Relaxed structures: Rb4In4Po3Te

In Rb4In4Po3Te, every Rb atom was replaced by Na, K or Cs. Each began in the structure of Rb4In4Po3Te, and the atoms and the lattice relaxed within its symmetry.

Na4In4Po3Te (Cm), relaxed in PBEsol (VASP):
{"group": "Cm", "cell": {"a": 8.57, "b": 10.226, "c": 9.224, "beta": 103.65}, "sites": [["In", "2a", 0.3867, 0.5, 0.0684], ["In", "2a", 0.3953, 0, 0.0692], ["In", "4b", 0.3601, 0.2501, 0.9356], ["Na", "2a", 0.287, 0.5, 0.6521], ["Na", "2a", 0.2928, 0, 0.664], ["Na", "4b", 0.459, 0.2501, 0.3376], ["Po", "2a", 0.1995, 0, 0.2992], ["Po", "4b", 0.0509, 0.2483, 0.7029], ["Te", "2a", 0.1988, 0.5, 0.2948]]}

K4In4Po3Te (Cm), relaxed in PBEsol (VASP):
{"group": "Cm", "cell": {"a": 8.94, "b": 10.749, "c": 9.679, "beta": 103.4}, "sites": [["In", "2a", 0.3849, 0.5, 0.0608], ["In", "2a", 0.3942, 0, 0.0613], ["In", "4b", 0.3613, 0.2501, 0.9427], ["K", "2a", 0.287, 0.5, 0.6524], ["K", "2a", 0.2915, 0, 0.6594], ["K", "4b", 0.4598, 0.2501, 0.3407], ["Po", "2a", 0.1929, 0, 0.2733], ["Po", "4b", 0.0574, 0.2484, 0.7277], ["Te", "2a", 0.1924, 0.5, 0.2706]]}

Cs4In4Po3Te (Cm), relaxed in PBEsol (VASP):
{"group": "Cm", "cell": {"a": 9.32, "b": 11.138, "c": 10.21, "beta": 103.23}, "sites": [["Cs", "2a", 0.2851, 0.5, 0.6473], ["Cs", "2a", 0.2887, 0, 0.6511], ["Cs", "4b", 0.4622, 0.2502, 0.3475], ["In", "2a", 0.3829, 0.5, 0.0528], ["In", "2a", 0.3939, 0, 0.0531], ["In", "4b", 0.3624, 0.25, 0.9504], ["Po", "2a", 0.1865, 0, 0.2448], ["Po", "4b", 0.0634, 0.2483, 0.755], ["Te", "2a", 0.1866, 0.5, 0.2452]]}
